Relaxed structures from a DFT study of these cases:
- a regular Si-Si bond with added Cl near the interface of SiO2 on Si(001) (model 2)
- a regular Si-Si bond near the interface of SiO2 on Si(001) (model 2)

They can include metastable forms and reference structures, such as a clean host or a free molecule. Learned potentials proposed many of the starting structures, and made any amorphous part.

A periodic cell (ClH6O84Si167, net moment 1 μB), relaxed in r2SCAN:
258
Lattice="12.1738 0 0 0 12.1738 0 0.0833 -0.0539 29.9199" pbc="T T T"
H 12.133 8.194 0.041
Si 9.076 6.957 0.184
Si 7.037 10.758 0.527
O 7.862 7.945 0.637
Si 4.117 5.25 0.662
Si 0.946 0.418 0.805
O 8.61 5.586 0.91
O 3.869 6.803 1.042
H 3.535 1.234 1.107
Si 10.068 3.016 1.065
Si 11.172 7.762 1.07
O 2.053 11.428 1.124
Si 4.92 1.764 1.206
Si 0.033 4.098 1.202
Si 10.919 11.652 1.238
Si 7.327 8.848 1.919
O 2.995 9.105 1.866
Si 6.156 0.06 2.2
Si 8.742 4.597 2.209
Si 1.143 2.34 2.286
Si 4.744 3.76 2.362
Si 12.063 6.073 2.442
Si 3.548 7.656 2.397
Si 11.001 9.662 2.443
Si 2.522 10.569 2.435
Si 9.929 1.158 2.46
Si 6.75 4.277 3.517
Si 5.598 8.005 3.485
Si 7.94 0.668 3.618
Si 9.041 9.193 3.6
Si 4.361 11.5 3.598
Si 2.965 3.006 3.669
Si 1.803 6.679 3.685
Si 10.282 5.462 3.799
Si 0.644 10.226 3.807
Si 11.654 1.816 3.857
Si 6.141 6.133 4.875
Si 3.686 1.164 4.962
Si 7.319 2.483 4.973
Si 2.4 4.843 5.034
Si 9.649 7.354 5.022
Si 4.948 9.717 4.997
Si 8.502 10.999 4.997
Si 10.981 3.66 5.138
Si 1.23 8.433 5.148
Si 0.058 12.109 5.109
Si 5.498 1.833 6.332
Si 4.302 5.485 6.285
Si 1.903 0.562 6.402
Si 9.124 3.037 6.407
Si 7.869 6.708 6.384
Si 11.509 7.89 6.413
Si 3.112 9.095 6.382
Si 6.715 10.364 6.384
Si 10.346 11.542 6.383
Si 0.626 4.272 6.467
Si 6.107 0.014 7.72
Si 9.752 1.196 7.743
Si 4.893 3.667 7.692
Si 8.516 4.878 7.743
Si 3.69 7.274 7.725
Si 7.294 8.536 7.748
Si 1.258 2.399 7.753
Si 12.152 6.092 7.797
Si 10.946 9.731 7.761
Si 2.492 10.917 7.758
Si 7.937 0.579 9.091
Si 11.594 1.781 9.105
Si 3.077 3.048 9.089
Si 6.704 4.249 9.098
Si 10.332 5.463 9.137
Si 1.842 6.719 9.099
Si 5.479 7.918 9.106
Si 9.121 9.123 9.111
Si 0.626 10.334 9.097
Si 4.303 11.572 9.101
Si 7.308 2.388 10.435
Si 2.447 4.88 10.435
Si 6.118 6.099 10.446
Si 3.678 1.214 10.459
Si 10.959 3.605 10.453
Si 9.741 7.318 10.473
Si 1.23 8.536 10.487
Si 4.891 9.755 10.468
Si 8.544 10.947 10.482
Si 0.029 12.135 10.497
Si 1.868 0.595 11.844
Si 5.504 1.778 11.825
Si 9.129 2.956 11.793
Si 0.611 4.269 11.784
Si 4.291 5.482 11.777
Si 7.927 6.722 11.829
Si 11.554 7.935 11.846
Si 3.053 9.196 11.829
Si 6.716 10.354 11.832
Si 10.379 11.501 11.873
Si 1.25 2.459 13.132
Si 4.918 3.643 13.117
Si 8.505 4.815 13.071
Si 12.114 6.074 13.145
Si 3.692 7.338 13.089
Si 9.726 1.143 13.203
Si 7.376 8.58 13.21
Si 6.051 12.121 13.237
Si 10.998 9.711 13.324
Si 2.459 10.972 13.295
Si 1.818 6.759 14.355
Si 11.595 1.835 14.46
Si 3.117 3.031 14.457
Si 6.732 4.247 14.486
Si 10.257 5.394 14.474
Si 5.51 7.953 14.465
Si 7.883 0.502 14.577
Si 9.162 9.131 14.72
Si 0.645 10.39 14.718
Si 4.28 11.511 14.723
Si 2.585 4.98 15.622
Si 7.39 2.429 15.818
Si 6.276 6.17 15.763
Si 3.684 1.291 15.944
Si 10.928 3.595 15.856
Si 9.305 7.041 15.87
Si 1.399 8.472 15.88
Si 12.191 0.166 15.979
Si 4.912 9.585 16.072
Si 8.526 10.969 16.136
O 7.767 6.623 16.402
Si 0.639 4.565 16.853
Si 4.207 6.041 17.011
Si 10.15 0.248 17.19
Si 5.571 2.002 17.189
Si 9.284 2.483 17.23
O 0.138 6.112 17.242
Si 1.794 0.998 17.314
Si 3.304 8.267 17.273
Si 6.771 9.989 17.503
Si 10.868 6.752 17.621
O 5.272 3.345 18.057
O 6.082 0.911 18.276
H 2.16 12.093 18.266
Si 1.424 3.105 18.476
O 11.188 8.082 18.475
Si 4.25 4.426 18.692
O 8.846 2.864 18.783
O 3.066 8.593 18.87
O 2.854 3.668 19.049
Cl 10.069 5.426 18.956
Si 6.081 11.639 18.985
O 10.002 10.26 19.127
O 6.273 7.113 19.437
Si 7.186 8.476 19.376
Si 10.587 11.742 19.371
O 8.759 8.084 19.627
Si 10.232 8.757 19.59
O 4.605 11.423 19.631
O 0.402 2.968 19.727
O 12.154 11.77 19.837
O 4.877 4.956 20.085
O 7.198 11.646 20.164
Si 8.8 3.018 20.401
Si 2.987 8.384 20.476
O 9.743 0.123 20.64
Si 5.399 6.388 20.617
H 6.733 9.25 20.554
O 2.405 0.09 20.826
O 1.486 7.96 20.906
O 7.876 1.848 21.027
O 10.293 2.892 20.999
O 8.131 4.383 20.975
O 4.106 7.31 20.965
O 11.055 8.774 20.966
Si 3.723 11.319 20.977
Si 8.202 0.273 21.135
Si 0.821 0.003 21.175
Si 11.886 2.8 21.174
O 3.285 9.787 21.203
Si 0.08 7.979 21.709
O 0.234 1.387 21.759
O 11.74 6.457 21.796
O 6.335 6.057 21.903
O 0.141 3.929 22.227
O 4.634 11.745 22.235
Si 7.285 4.796 22.305
O 0.683 11.05 22.301
H 8.058 11.962 22.506
O 6.423 3.514 22.794
Si 12.017 5.343 22.92
O 0.189 8.685 23.169
O 8.241 5.205 23.554
Si 0.075 10.258 23.553
O 1.156 5.817 23.715
Si 4.623 0.019 23.784
O 4.939 1.592 23.806
O 10.722 10.762 23.766
O 10.807 5.332 23.974
Si 6.076 2.674 24.128
O 3.159 11.894 24.402
Si 9.43 4.797 24.582
O 5.739 11.419 24.645
O 9.583 3.186 24.711
O 7.348 1.888 24.772
O 8.226 10.616 24.78
O 6.314 8.884 24.94
O 0.96 10.54 24.886
O 3.237 5.214 25.019
O 5.609 6.343 24.969
Si 9.741 11.103 25.01
O 9.66 0.546 25.2
O 5.485 3.728 25.191
Si 1.652 5.412 25.182
Si 8.842 1.932 25.408
Si 6.742 10.386 25.352
Si 4.735 5.102 25.535
Si 2.397 10.99 25.493
O 0.964 3.986 25.588
Si 6.05 7.606 25.877
O 3.304 9.708 25.883
O 9.198 5.465 26.044
O 1.289 6.624 26.198
O 10.344 10.203 26.207
O 2.915 2.471 26.523
Si 1.379 2.92 26.745
O 7.39 7.263 26.711
O 0.457 1.563 26.806
O 4.864 7.92 26.929
O 2.178 11.78 26.884
O 8.763 2.237 26.993
O 6.687 10.526 26.984
H 3.625 2.647 27.15
O 4.71 5.194 27.151
Si 8.282 6.031 27.252
Si 3.735 9.005 27.287
O 12.031 8.509 27.488
Si 1.103 7.436 27.588
Si 11.149 9.886 27.56
Si 0.92 0.245 27.665
O 7.301 4.827 27.741
O 2.436 8.3 27.937
O 12.034 11.215 27.854
O 5.43 2.93 28.075
O 1.156 3.705 28.125
O 5.519 0.302 28.246
Si 5.772 4.522 28.155
O 4.421 10.068 28.313
Si 5.841 10.873 28.352
O 9.289 0.162 28.471
Si 8.88 1.73 28.508
O 9.164 6.59 28.498
O 0.929 6.284 28.733
O 10.013 9.797 28.739
Si 5.87 1.683 29.027
O 1.286 0.766 29.158
O 7.465 1.832 29.278
Si 1.325 4.79 29.287
O 9.885 2.657 29.372
O 5.515 5.124 29.624
Si 9.4 11.105 29.561
O 2.897 4.719 29.741

A periodic cell (ClH6O84Si167, charge -1), relaxed in r2SCAN:
258
Lattice="12.1738 0 0 0 12.1738 0 0.0833 -0.0539 29.9199" pbc="T T T"
H 12.14 8.19 0.057
Si 9.078 6.965 0.188
Si 7.028 10.758 0.538
Si 4.114 5.248 0.653
O 7.857 7.932 0.666
Si 0.925 0.408 0.828
O 8.632 5.572 0.886
O 3.873 6.802 1.044
H 3.523 1.242 1.097
Si 10.06 3.009 1.089
Si 11.173 7.76 1.083
O 2.04 11.422 1.137
Si 4.908 1.77 1.204
Si 0.026 4.093 1.209
Si 10.904 11.641 1.268
Si 7.316 8.846 1.937
O 2.984 9.099 1.875
Si 6.139 0.061 2.207
Si 8.735 4.603 2.209
Si 1.13 2.336 2.3
Si 4.732 3.762 2.363
Si 3.542 7.648 2.402
Si 2.511 10.562 2.449
Si 9.913 1.152 2.481
Si 12.057 6.066 2.452
Si 10.993 9.651 2.467
Si 6.738 4.279 3.519
Si 5.585 8.001 3.5
Si 7.921 0.663 3.633
Si 9.028 9.188 3.619
Si 4.349 11.496 3.61
Si 2.956 3.004 3.678
Si 1.798 6.674 3.694
Si 10.27 5.462 3.807
Si 0.636 10.221 3.826
Si 11.64 1.813 3.874
Si 6.125 6.124 4.89
Si 3.674 1.162 4.973
Si 7.304 2.483 4.982
Si 2.387 4.837 5.047
Si 9.635 7.347 5.04
Si 4.935 9.713 5.011
Si 8.487 10.994 5.015
Si 0.045 12.106 5.127
Si 10.964 3.659 5.152
Si 1.221 8.425 5.162
Si 5.484 1.829 6.346
Si 4.287 5.475 6.305
Si 1.891 0.561 6.415
Si 9.106 3.034 6.422
Si 7.852 6.697 6.4
Si 11.499 7.883 6.428
Si 3.101 9.088 6.4
Si 6.7 10.355 6.402
Si 10.331 11.538 6.401
Si 0.612 4.269 6.481
Si 6.092 0.008 7.735
Si 4.875 3.654 7.717
Si 3.675 7.265 7.745
Si 9.735 1.193 7.759
Si 1.246 2.396 7.768
Si 8.493 4.869 7.766
Si 12.138 6.086 7.816
Si 7.272 8.523 7.764
Si 10.934 9.724 7.776
Si 2.478 10.915 7.77
Si 7.918 0.58 9.108
Si 11.583 1.774 9.117
Si 3.061 3.031 9.12
Si 6.679 4.245 9.127
Si 1.828 6.708 9.123
Si 5.46 7.908 9.133
Si 9.104 9.109 9.117
Si 0.618 10.325 9.112
Si 4.287 11.566 9.117
Si 10.315 5.452 9.153
Si 3.662 1.192 10.495
Si 7.282 2.384 10.466
Si 10.945 3.593 10.467
Si 2.434 4.868 10.463
Si 6.089 6.092 10.485
Si 9.721 7.307 10.486
Si 1.219 8.529 10.509
Si 4.858 9.749 10.488
Si 8.522 10.934 10.48
Si 12.194 12.126 10.508
Si 9.114 2.951 11.809
Si 0.599 4.241 11.803
Si 4.26 5.478 11.829
Si 6.687 10.363 11.828
Si 1.856 0.552 11.882
Si 5.478 1.786 11.869
Si 7.909 6.72 11.851
Si 11.539 7.919 11.853
Si 3.036 9.179 11.874
Si 10.361 11.483 11.858
Si 1.253 2.427 13.148
Si 8.51 4.817 13.093
Si 12.115 6.061 13.148
Si 9.705 1.113 13.19
Si 4.893 3.649 13.183
Si 3.664 7.33 13.159
Si 7.33 8.595 13.204
Si 10.973 9.7 13.316
Si 6.026 12.114 13.258
Si 2.422 10.931 13.368
Si 11.589 1.757 14.428
Si 1.783 6.729 14.418
Si 3.078 3.036 14.524
Si 6.742 4.267 14.514
Si 10.276 5.396 14.486
Si 5.506 7.952 14.507
Si 7.869 0.502 14.585
Si 9.112 9.162 14.681
Si 0.586 10.293 14.781
Si 4.268 11.506 14.76
Si 2.545 4.98 15.724
Si 7.413 2.437 15.82
Si 11.03 3.558 15.773
Si 6.329 6.191 15.813
Si 9.369 7.119 15.847
Si 12.139 0.102 15.987
Si 3.682 1.285 15.991
Si 1.133 8.312 16.048
Si 4.833 9.557 16.113
Si 8.478 10.972 16.155
O 7.846 6.658 16.422
Si 0.65 4.447 17.013
Si 9.369 2.596 17.148
Si 4.237 6.015 17.058
Si 10.1 0.269 17.233
Si 5.604 2.037 17.213
Si 11.402 7.238 17.152
Si 1.779 0.837 17.316
Si 3.214 8.203 17.34
O 11.84 5.704 17.426
Si 6.719 9.959 17.536
O 5.464 3.426 18.042
H 2.153 11.847 18.163
O 6.082 0.892 18.262
Si 1.538 2.911 18.501
O 9.13 3.357 18.612
O 11.25 7.871 18.636
Si 4.255 4.358 18.688
O 3.104 3.202 18.872
O 3.096 8.66 18.918
Si 6.034 11.638 19.002
O 10.03 10.13 19.067
Cl 1.934 5.818 19.231
Si 7.186 8.398 19.379
Si 10.533 11.636 19.379
O 6.23 7.069 19.472
O 8.756 7.938 19.556
Si 10.222 8.627 19.596
O 4.542 11.456 19.614
O 0.62 2.821 19.833
O 12.093 11.703 19.866
O 4.842 4.882 20.113
Si 8.947 3.185 20.214
O 7.088 11.675 20.243
O 7.958 1.946 20.507
Si 2.975 8.352 20.514
Si 5.348 6.321 20.638
H 6.834 9.198 20.575
O 9.67 -0.022 20.657
O 2.344 0.022 20.834
O 10.382 2.865 20.879
Si 8.154 0.427 21.017
O 8.292 4.467 20.971
O 4.095 7.278 21.03
O 1.453 8.133 21.029
O 10.952 8.722 21.029
Si 3.693 11.294 20.973
Si 11.956 2.734 21.192
O 3.376 9.748 21.243
Si 0.768 12.106 21.198
O 0.173 1.297 21.833
O 11.762 6.427 21.792
Si 12.201 7.979 21.752
O 6.321 5.963 21.904
O 4.59 11.79 22.225
O 0.139 3.87 22.269
Si 7.355 4.766 22.273
O 0.658 10.964 22.316
H 7.959 0.308 22.465
O 6.602 3.389 22.722
Si 12.034 5.312 22.91
O 0.067 8.643 23.25
O 8.242 5.205 23.568
Si 12.204 10.226 23.586
O 1.167 5.795 23.714
Si 4.605 0.044 23.768
O 4.95 1.613 23.811
O 10.7 10.792 23.804
O 10.818 5.312 23.968
Si 6.13 2.664 24.089
O 3.146 11.937 24.424
Si 9.438 4.81 24.592
O 5.702 11.43 24.645
O 7.346 1.863 24.821
O 9.568 3.198 24.766
O 8.195 10.662 24.791
O 5.546 6.392 24.947
O 0.94 10.541 24.906
O 6.293 8.907 24.95
Si 9.716 11.118 25.041
O 5.548 3.791 25.074
O 3.221 5.156 25.055
Si 1.643 5.406 25.188
O 9.666 0.556 25.266
Si 6.712 10.411 25.357
Si 8.835 1.937 25.457
Si 4.742 5.101 25.511
Si 2.372 11.017 25.494
O 0.902 4.014 25.622
Si 6.017 7.624 25.875
O 3.276 9.749 25.922
O 9.217 5.513 26.043
O 1.304 6.64 26.188
O 10.296 10.185 26.23
O 2.846 2.501 26.438
H 3.15 1.608 26.621
Si 1.307 2.906 26.734
O 7.362 7.268 26.7
O 0.368 1.559 26.847
O 4.84 7.94 26.94
O 2.161 11.874 26.864
O 8.738 2.236 27.042
O 6.654 10.545 26.991
O 4.774 5.184 27.124
Si 8.291 6.067 27.249
Si 3.711 9.017 27.31
O 12.001 8.477 27.485
Si 1.089 7.425 27.586
Si 11.122 9.852 27.565
Si 0.865 0.239 27.682
O 7.347 4.855 27.771
O 12.044 11.161 27.843
O 2.407 8.309 27.953
O 5.563 2.923 28.063
O 1.153 3.671 28.135
Si 5.814 4.516 28.147
O 5.476 0.304 28.261
O 4.397 10.073 28.344
Si 5.818 10.88 28.367
O 9.341 0.143 28.476
Si 8.886 1.7 28.542
O 9.166 6.65 28.493
O 0.913 6.261 28.717
O 10.011 9.775 28.766
Si 5.886 1.678 29.036
O 1.246 0.744 29.173
O 7.483 1.718 29.339
Si 1.317 4.771 29.284
O 9.877 2.646 29.398
O 5.506 5.118 29.612
Si 9.402 11.091 29.579
O 2.883 4.726 29.745

A periodic cell (ClH6O84Si167, charge -1), relaxed in r2SCAN:
258
Lattice="12.1738 0 0 0 12.1738 0 0.0833 -0.0539 29.9199" pbc="T T T"
H 12.103 8.193 0.06
Si 9.059 6.955 0.21
Si 7.021 10.752 0.55
Si 4.103 5.247 0.675
O 7.84 7.938 0.663
Si 0.937 0.411 0.802
O 8.593 5.577 0.921
H 3.521 1.236 1.107
Si 10.05 3.013 1.083
O 3.847 6.798 1.06
Si 11.152 7.761 1.098
O 2.04 11.423 1.139
Si 4.906 1.762 1.221
Si 0.015 4.1 1.226
Si 10.905 11.648 1.247
Si 7.305 8.844 1.946
O 2.975 9.102 1.885
Si 6.136 0.057 2.221
Si 8.723 4.595 2.23
Si 1.127 2.335 2.295
Si 4.729 3.759 2.377
Si 3.528 7.652 2.418
Si 9.91 1.153 2.472
Si 12.044 6.072 2.467
Si 10.981 9.664 2.466
Si 2.503 10.567 2.457
Si 6.729 4.28 3.541
Si 5.574 8.004 3.511
Si 7.92 0.67 3.639
Si 9.02 9.198 3.624
Si 4.34 11.5 3.623
Si 2.946 3.007 3.685
Si 1.784 6.678 3.711
Si 10.259 5.465 3.821
Si 0.625 10.228 3.829
Si 11.634 1.815 3.87
Si 6.117 6.133 4.907
Si 3.665 1.167 4.986
Si 7.297 2.486 4.998
Si 9.625 7.357 5.046
Si 4.924 9.716 5.024
Si 8.477 11.002 5.023
Si 2.378 4.84 5.06
Si 0.035 12.112 5.13
Si 10.957 3.66 5.156
Si 1.207 8.434 5.171
Si 4.276 5.487 6.321
Si 1.877 0.567 6.424
Si 5.473 1.84 6.362
Si 9.1 3.045 6.433
Si 7.846 6.714 6.413
Si 11.486 7.895 6.436
Si 3.086 9.094 6.412
Si 6.689 10.367 6.412
Si 10.321 11.55 6.406
Si 0.599 4.273 6.491
Si 6.083 0.019 7.748
Si 4.866 3.67 7.732
Si 9.729 1.204 7.769
Si 1.228 2.399 7.78
Si 8.492 4.885 7.774
Si 12.127 6.097 7.821
Si 3.664 7.278 7.765
Si 7.27 8.542 7.781
Si 10.917 9.737 7.783
Si 2.458 10.919 7.779
Si 7.915 0.594 9.118
Si 11.566 1.786 9.142
Si 3.036 3.057 9.124
Si 6.679 4.261 9.136
Si 1.806 6.728 9.138
Si 5.459 7.919 9.146
Si 9.1 9.129 9.143
Si 0.591 10.339 9.124
Si 4.268 11.576 9.116
Si 10.31 5.476 9.168
Si 3.634 1.209 10.478
Si 7.298 2.402 10.468
Si 10.938 3.619 10.48
Si 2.4 4.889 10.482
Si 6.106 6.108 10.501
Si 9.717 7.327 10.511
Si 1.174 8.545 10.526
Si 4.848 9.767 10.49
Si 8.522 10.96 10.508
Si 12.161 12.13 10.535
Si 5.471 1.782 11.818
Si 9.113 3.009 11.828
Si 0.556 4.304 11.848
Si 4.256 5.49 11.806
Si 3.005 9.206 11.848
Si 6.681 10.378 11.837
Si 1.828 0.588 11.879
Si 7.93 6.706 11.885
Si 11.512 7.938 11.912
Si 10.34 11.5 11.931
Si 1.231 2.47 13.149
Si 4.916 3.638 13.118
Si 3.643 7.353 13.106
Si 9.724 1.188 13.218
Si 8.64 4.87 13.184
Si 7.329 8.602 13.202
Si 6.022 12.148 13.244
Si 12.054 6.1 13.253
Si 2.405 10.963 13.339
Si 10.926 9.699 13.414
Si 6.733 4.3 14.443
Si 1.8 6.772 14.397
Si 5.462 7.976 14.444
Si 11.593 1.865 14.499
Si 3.112 3.03 14.459
Si 7.846 0.624 14.562
Si 4.256 11.52 14.727
Si 8.982 9.294 14.788
Si 0.6 10.351 14.782
Si 10.29 5.594 14.854
Si 2.54 4.952 15.64
Si 6.166 6.181 15.724
Si 7.41 2.527 15.826
Si 10.986 3.632 15.922
Si 12.176 0.169 16.004
Si 3.69 1.3 15.953
O 8.944 8.164 16.021
Si 1.217 8.395 16.022
Si 8.49 6.573 16.09
Si 4.859 9.588 16.068
Si 8.44 11.142 16.137
Si 11.645 7.001 16.906
Si 0.736 4.405 17.013
Si 4.138 6.038 16.999
Si 10.115 0.324 17.197
Si 5.597 2.044 17.169
Si 9.332 2.566 17.23
Si 3.252 8.262 17.279
Si 1.846 0.859 17.358
Si 6.719 10.049 17.475
O 0.334 5.84 17.73
O 5.381 3.429 17.997
Cl 8.727 5.756 17.983
O 10.905 7.725 18.168
H 2.248 11.85 18.164
O 6.034 0.973 18.31
Si 1.58 2.924 18.562
Si 4.315 4.435 18.679
O 9.035 2.989 18.805
O 10.467 10.156 18.796
O 3.107 8.565 18.9
Si 6.038 11.678 18.968
O 3.011 3.544 19.075
Si 10.319 8.647 19.314
Si 10.669 11.674 19.285
Si 7.178 8.589 19.375
O 6.342 7.176 19.464
O 8.766 8.342 19.644
O 4.578 11.429 19.637
O 12.207 11.911 19.797
O 0.616 2.894 19.872
O 4.956 4.983 20.061
O 7.153 11.675 20.147
Si 8.957 3.02 20.413
Si 3.047 8.346 20.502
H 6.654 9.332 20.542
Si 5.484 6.404 20.614
O 9.743 11.965 20.594
O 11.196 8.589 20.664
O 2.428 0.084 20.891
O 8.071 1.794 20.971
O 10.44 2.862 21.017
O 8.281 4.363 21.03
O 4.199 7.317 21.008
O 1.583 7.84 20.959
Si 3.735 11.296 20.998
Si 8.252 0.195 21.088
Si 0.838 -0.011 21.186
O 3.288 9.767 21.224
Si 12.018 2.751 21.271
Si 0.102 7.869 21.603
O 11.764 6.346 21.757
O 0.276 1.325 21.897
O 6.421 6.024 21.891
O 0.635 10.945 22.201
O 4.67 11.706 22.249
Si 7.355 4.762 22.308
O 0.227 3.868 22.357
H 8.071 11.94 22.475
O 6.488 3.462 22.757
Si 12.044 5.313 22.951
O 12.236 8.616 23.056
Si 12.213 10.18 23.473
O 8.243 5.171 23.609
Si 4.632 0.001 23.788
O 4.957 1.576 23.802
O 1.151 5.855 23.757
O 10.714 10.739 23.754
O 10.815 5.322 23.988
Si 6.105 2.655 24.103
O 3.157 11.872 24.384
Si 9.451 4.779 24.616
O 9.616 3.168 24.747
O 5.732 11.417 24.686
O 7.369 1.876 24.773
O 0.976 10.44 24.782
O 8.225 10.616 24.79
O 3.242 5.196 25.024
O 5.601 6.353 24.961
O 6.318 8.883 24.962
Si 9.748 11.085 25.005
O 5.505 3.732 25.142
O 9.678 0.527 25.213
Si 1.661 5.417 25.207
Si 8.858 1.913 25.422
Si 6.747 10.386 25.375
Si 2.372 10.944 25.441
Si 4.748 5.093 25.517
O 0.971 3.991 25.612
Si 6.047 7.601 25.887
O 3.294 9.684 25.874
O 9.221 5.45 26.079
O 1.315 6.622 26.236
O 10.347 10.174 26.198
O 2.897 2.446 26.584
O 7.386 7.239 26.715
O 0.437 1.567 26.82
Si 1.364 2.921 26.774
O 2.107 11.741 26.821
O 4.863 7.915 26.943
O 8.757 2.216 27.006
O 6.702 10.521 27.007
O 4.73 5.178 27.134
H 3.615 2.681 27.181
Si 8.287 6.02 27.273
Si 3.732 9.005 27.287
O 12.031 8.509 27.508
Si 1.106 7.441 27.618
Si 11.131 9.877 27.568
Si 0.898 0.232 27.653
O 7.308 4.814 27.764
O 11.995 11.219 27.86
O 2.436 8.311 27.96
O 5.425 2.927 28.087
O 1.122 3.711 28.147
Si 5.772 4.518 28.163
O 5.523 0.302 28.256
O 4.415 10.08 28.301
Si 5.842 10.873 28.365
O 9.269 0.153 28.49
Si 8.87 1.724 28.526
O 9.153 6.596 28.52
O 9.989 9.789 28.74
O 0.926 6.292 28.764
Si 5.863 1.682 29.044
O 1.296 0.731 29.147
O 7.456 1.84 29.295
Si 1.308 4.792 29.313
O 9.878 2.652 29.386
O 5.494 5.133 29.623
Si 9.384 11.093 29.578
O 2.885 4.712 29.748
